Relaxed point defects in LaYRu4Si4 (P4mm)

Each is one defect in a periodic cell, named by the atoms that it adds and removes. Nearby atoms may have rearranged, and its site needn't be the most stable one. Unless it was free, the lattice is the bulk crystal's, which may come from another functional.

One La vacancy (La4Ru20Si20Y5), relaxed in r2SCAN:
49
Lattice="-4.22 -8.44 0 -8.44 4.22 0 -4.22 0 -9.6039" pbc="T T T"
La -12.543 -4.205 -9.533
La -8.422 -4.097 -9.526
La -12.675 -0.101 -9.521
La -8.559 -0.025 -9.529
Si -10.564 -6.332 -8.332
Si -14.77 -2.111 -8.316
Si -6.345 -2.127 -8.277
Si -10.544 2.146 -8.338
Si -10.538 -2.12 -8.121
Ru -8.456 -6.359 -7.269
Ru -14.761 -4.21 -7.194
Ru -6.321 0.014 -7.219
Ru -12.635 2.131 -7.218
Ru -10.595 -4.245 -7.101
Ru -6.324 -4.248 -7.096
Ru -12.675 -2.111 -7.095
Ru -10.527 0.032 -7.145
Ru -8.439 2.137 -7.149
Ru -8.449 -2.134 -7.019
Si -4.196 0.033 -6.088
Si -8.463 -4.339 -6.046
Si -12.626 0.04 -6.037
Si -8.406 0.049 -6.033
Si -12.711 -4.228 -5.874
Y -6.208 -2.028 -5.101
Y -6.429 -6.5 -4.865
Y -10.496 -6.274 -4.88
Y -10.46 2.139 -4.873
Y -10.705 -2.083 -4.84
Ru -8.136 -4.005 -3.645
Ru -4.394 -3.958 -3.586
Ru -8.279 -0.304 -3.603
Ru -4.482 -0.146 -3.566
Ru -12.651 -4.23 -3.09
Si -4.254 -6.057 -2.582
Si -10.227 -4.203 -2.62
Si -2.378 -0.042 -2.584
Si -8.427 1.8 -2.609
Si -8.454 -6.299 -2.432
Si -10.557 0.001 -2.426
Si -6.312 -4.58 -2.286
Si -8.808 -2.152 -2.267
Si -3.847 -2.079 -2.284
Si -6.383 0.366 -2.283
Ru -6.332 -2.108 -2.063
Ru -6.094 -6.66 -1.205
Ru -10.891 -2.407 -1.201
Ru -1.758 -1.857 -1.188
Ru -6.601 2.469 -1.229

One Y vacancy (La5Ru20Si20Y4), relaxed in r2SCAN:
49
Lattice="-4.22 -8.44 0 -8.44 4.22 0 -4.22 0 -9.6039" pbc="T T T"
La -8.317 -0.015 -9.555
La -8.389 -8.307 -9.542
La -12.69 -4.291 -9.531
La -8.54 -4.236 -9.531
La -12.732 -0.045 -9.339
Si -6.357 -2.162 -8.274
Si -10.587 -2.089 -8.274
Si -10.542 2.148 -8.297
Si -10.503 -6.347 -8.154
Si -14.774 -2.122 -8.159
Ru -4.223 -2.109 -7.183
Ru -14.759 -4.238 -7.053
Ru -10.552 -4.206 -7.144
Ru -8.463 -2.084 -7.126
Ru -10.514 0.027 -7.134
Ru -6.358 -0.038 -7.113
Ru -8.43 2.077 -7.121
Ru -8.438 -6.336 -7.009
Ru -6.34 -4.22 -7.026
Ru -12.649 -2.11 -7.027
Si -12.639 -4.255 -6.029
Si -8.467 -4.182 -6.013
Si -12.618 0.041 -6.016
Si -4.238 -0.049 -6.033
Si -8.447 -0.004 -5.846
Y -6.287 -2.025 -4.856
Y -10.452 -2.099 -4.844
Y -10.587 1.993 -4.848
Y -6.432 2.127 -4.849
Ru -8.192 -4.552 -3.672
Ru -4.565 -4.47 -3.675
Ru -12.906 -3.88 -3.689
Ru -3.872 0.263 -3.696
Ru -8.413 0.034 -3.251
Si -8.398 -2.429 -2.652
Si -5.976 0.03 -2.668
Si -10.883 -0.037 -2.634
Si -8.476 2.457 -2.648
Si -10.546 -4.235 -2.493
Si -4.216 -2.115 -2.489
Si -8.754 -6.359 -2.313
Si -6.364 -3.9 -2.307
Si -12.363 -2.076 -2.321
Si -2.074 -0.291 -2.325
Ru -6.335 -6.32 -2.048
Ru -1.944 -2.379 -1.312
Ru -10.275 -1.959 -1.322
Ru -6.501 -1.806 -1.308
Ru -6.624 1.898 -1.309

One Ru vacancy (La5Ru19Si20Y5), relaxed in r2SCAN:
49
Lattice="-4.22 -8.44 0 -8.44 4.22 0 -4.22 0 -9.6039" pbc="T T T"
La -12.709 -4.293 -9.574
La -8.573 -4.289 -9.565
La -8.474 -8.406 -9.531
La -12.731 0.022 -9.472
La -8.368 0.075 -9.522
Si -10.581 -2.087 -8.363
Si -6.372 -2.131 -8.313
Si -10.562 2.141 -8.317
Si -14.831 -2.162 -8.193
Si -10.534 -6.33 -8.081
Ru -10.57 -4.178 -7.156
Ru -12.666 -2.097 -7.158
Ru -8.473 -2.099 -7.203
Ru -4.239 -2.144 -7.198
Ru -10.547 0.008 -7.176
Ru -14.779 -4.248 -7.06
Ru -6.342 -4.227 -7.135
Ru -6.368 -0.032 -7.123
Ru -8.466 2.108 -7.1
Ru -8.447 -6.335 -6.985
Si -4.249 -0.079 -6.084
Si -12.665 -4.18 -5.994
Si -8.454 -4.16 -6.018
Si -12.621 0.01 -5.971
Si -8.465 -0.03 -5.945
Y -10.705 -6.231 -4.854
Y -10.469 -2.125 -4.885
Y -6.329 -2.092 -4.95
Y -10.555 1.928 -4.832
Y -6.076 -6.08 -4.737
Ru -3.849 0.241 -3.771
Ru -8.41 -4.363 -3.613
Ru -12.814 -4.16 -3.562
Ru -4.144 -4.116 -3.463
Ru -8.116 -0.016 -3.467
Si -5.896 0.077 -2.698
Si -6.342 -3.809 -2.562
Si -8.505 -2.232 -2.586
Si -4.327 -1.887 -2.561
Si -10.368 -0.207 -2.563
Si -12.294 -2.099 -2.549
Si -8.665 -6.335 -2.431
Si -10.627 -4.292 -2.438
Si -2.103 -0.385 -2.382
Si -8.68 2.107 -2.433
Ru -6.506 -1.776 -1.352
Ru -2.379 -2.441 -1.26
Ru -6.551 1.883 -1.318
Ru -10.424 -2.168 -1.149

One Si vacancy (La5Ru20Si19Y5), relaxed in r2SCAN:
49
Lattice="-4.22 -8.44 0 -8.44 4.22 0 -4.22 0 -9.6039" pbc="T T T"
La -12.71 -4.227 -9.585
La -8.486 -4.108 -9.573
La -12.6 -0.018 -9.551
La -4.207 -0.051 -9.517
La -8.494 -0.023 -9.5
Si -10.571 -6.358 -8.332
Si -14.783 -2.099 -8.292
Si -6.344 -2.072 -8.285
Si -10.529 2.122 -8.288
Si -10.56 -2.14 -8.188
Ru -8.458 -6.329 -7.157
Ru -10.58 -4.251 -7.129
Ru -14.771 -4.216 -7.106
Ru -6.342 -4.203 -7.136
Ru -12.676 -2.114 -7.12
Ru -8.446 -2.109 -7.058
Ru -4.207 -2.096 -7.138
Ru -10.525 0 -7.117
Ru -6.319 0.011 -7.085
Ru -8.431 2.101 -7.117
Si -8.478 -4.235 -5.974
Si -12.648 0.013 -5.973
Si -12.677 -4.229 -5.92
Si -8.392 0.009 -5.906
Si -4.188 0.018 -5.92
Y -6.356 -6.265 -4.924
Y -6.183 -2.187 -4.866
Y -10.518 2.038 -4.872
Y -10.494 -6.253 -4.812
Y -10.658 -2.049 -4.792
Ru -13.115 -4.254 -3.468
Ru -4.16 -4.179 -3.455
Ru -8.443 -4.09 -3.492
Ru -8.06 -0.054 -3.435
Ru -3.56 0.03 -3.443
Si -5.801 -0.055 -2.661
Si -4.393 -6.357 -2.564
Si -8.482 2.069 -2.551
Si -8.428 -6.306 -2.512
Si -10.74 -4.16 -2.536
Si -4.142 -2.019 -2.463
Si -6.361 -4.639 -2.38
Si -8.842 -2.024 -2.38
Si -10.399 0.245 -2.404
Ru -6.52 -2.327 -1.869
Ru -2.055 -1.635 -1.45
Ru -6.398 1.985 -1.461
Ru -6.365 -6.855 -1.428
Ru -10.887 -1.887 -1.267
